Relaxed structures from a DFT study of W substituting for Si at the (110) twin boundary in MnP-type NiSi

They can include metastable forms and reference structures, such as a clean host or a free molecule. Learned potentials proposed many of the starting structures, and made any amorphous part.

A bicrystal and its third vector (Ni72Si71W), relaxed in r2SCAN:
144
Lattice="5.5689 6.1081 -0.0092 -5.5689 6.1081 0.0014 -0.024 -0.016 25.1063" pbc="T T T"
Ni -0.312 5.521 0.018
Ni 2.448 8.563 -0.008
Ni -0.313 11.631 0.008
Si -0.963 3.302 0.418
Si -0.962 9.411 0.409
Si -1.76 7.001 0.973
Si 3.804 7.002 0.973
Ni 0.384 1.61 1.335
Ni -2.458 4.824 1.31
Ni 3.108 4.823 1.299
Ni 0.387 7.717 1.332
Si -4.616 5.459 1.935
Si 0.95 5.463 1.933
Si 1.886 3.075 2.235
Si 1.891 9.182 2.239
Ni -0.351 3.756 2.74
Ni -0.346 9.859 2.728
Ni -3.113 6.894 2.86
Ni 2.454 6.893 2.864
Si -0.909 1.531 3.281
Si -0.906 7.634 3.27
Si -1.856 5.16 3.645
Si 3.719 5.159 3.624
Ni -2.443 2.937 4.209
Ni -5.222 5.921 4.16
Ni 0.34 5.914 4.165
Ni -2.443 9.044 4.19
Si 0.94 3.659 4.647
Si 0.942 9.774 4.648
Si -3.713 7.338 5.088
Si 1.85 7.34 5.082
Ni -0.342 1.965 5.54
Ni -0.343 8.073 5.522
Ni -3.122 5.081 5.589
Ni 2.445 5.084 5.565
Si -0.928 5.804 6.09
Si 4.646 5.79 6.052
Si -1.868 3.364 6.488
Si -1.864 9.473 6.454
Ni 0.329 4.086 6.954
Ni -2.441 7.209 7
Ni 3.133 7.202 6.978
Ni 0.342 10.183 6.95
Si 0.944 1.838 7.433
Si 0.932 7.934 7.433
Si -3.718 5.495 7.885
Si 1.832 5.51 7.86
Ni -0.343 6.247 8.347
Ni 5.249 6.234 8.302
Ni 2.44 3.265 8.369
Ni 2.438 9.341 8.412
Si -0.931 4.042 8.925
Si -0.955 10.131 8.866
Si 3.771 7.657 9.194
Si -1.894 7.649 9.257
Ni 0.288 8.419 9.639
Ni 0.376 2.323 9.658
Ni 3.145 5.452 9.739
Ni -2.462 5.432 9.813
Si -4.738 6.124 10.326
Si 0.929 6.088 10.303
Si 1.752 9.901 10.617
Si 1.922 3.753 10.655
Ni 2.381 7.709 10.976
Ni -3.151 7.531 11.197
Ni -0.435 10.46 11.231
Ni -0.31 4.313 11.254
Si -1.001 2.129 11.525
Si -0.985 8.232 11.562
Si -1.803 5.83 12.14
W 3.474 5.974 12.318
Ni -2.512 3.608 12.526
Ni 0.409 6.671 12.52
Ni 0.321 0.561 12.569
Ni 3.085 3.491 12.61
Si 0.936 2.734 12.977
Si 0.949 8.903 13.009
Si 1.646 5.074 13.6
Si -3.807 5.187 13.553
Ni -0.458 4.444 13.905
Ni -3.09 7.346 13.855
Ni -0.418 10.551 13.857
Ni 2.345 7.468 14.075
Si -0.921 6.701 14.475
Si 4.572 6.746 14.472
Si -1.936 3.05 14.85
Si -1.894 9.081 14.842
Ni 0.286 2.316 15.309
Ni 0.303 8.444 15.345
Ni 3.071 5.276 15.369
Ni -2.477 5.324 15.453
Si 0.866 10.679 15.83
Si 0.832 4.545 15.87
Si -3.757 7.037 16.202
Si 1.795 6.99 16.285
Ni 5.175 6.283 16.705
Ni 2.393 3.147 16.765
Ni -0.394 6.284 16.754
Ni 2.39 9.25 16.772
Si -0.985 2.423 17.253
Si -0.995 8.538 17.254
Si 3.658 4.874 17.631
Si -1.909 4.855 17.676
Ni 0.292 4.128 18.126
Ni 0.293 10.236 18.097
Ni -2.501 7.116 18.16
Ni 3.08 7.125 18.192
Si -4.704 6.397 18.635
Si 0.877 6.399 18.66
Si 1.808 2.723 19.039
Si 1.802 8.841 19.045
Ni -0.388 8.115 19.543
Ni -0.386 2.011 19.555
Ni -3.183 4.995 19.584
Ni 2.399 4.993 19.57
Si -0.989 4.267 20.032
Si -0.978 10.375 20.009
Si -1.9 6.692 20.461
Si 3.678 6.689 20.471
Ni -5.275 5.972 20.916
Ni 0.293 5.967 20.913
Ni -2.487 8.949 20.944
Ni -2.492 2.841 20.959
Si 0.889 2.086 21.478
Si 0.885 8.193 21.481
Si -3.742 4.564 21.843
Si 1.835 4.562 21.834
Ni -0.38 9.926 22.241
Ni -0.377 3.816 22.251
Ni -3.181 6.788 22.382
Ni 2.387 6.787 22.382
Si -0.945 6.101 22.872
Si 4.626 6.102 22.868
Si -1.879 2.383 23.188
Si -1.88 8.493 23.175
Ni 0.279 1.743 23.804
Ni -2.448 4.639 23.78
Ni 3.124 4.638 23.776
Ni 0.275 7.851 23.807
Si 0.977 3.919 24.131
Si 0.975 10.028 24.129
Si -3.799 6.327 24.702
Si 1.771 6.329 24.698
Ni -3.143 8.544 25.099
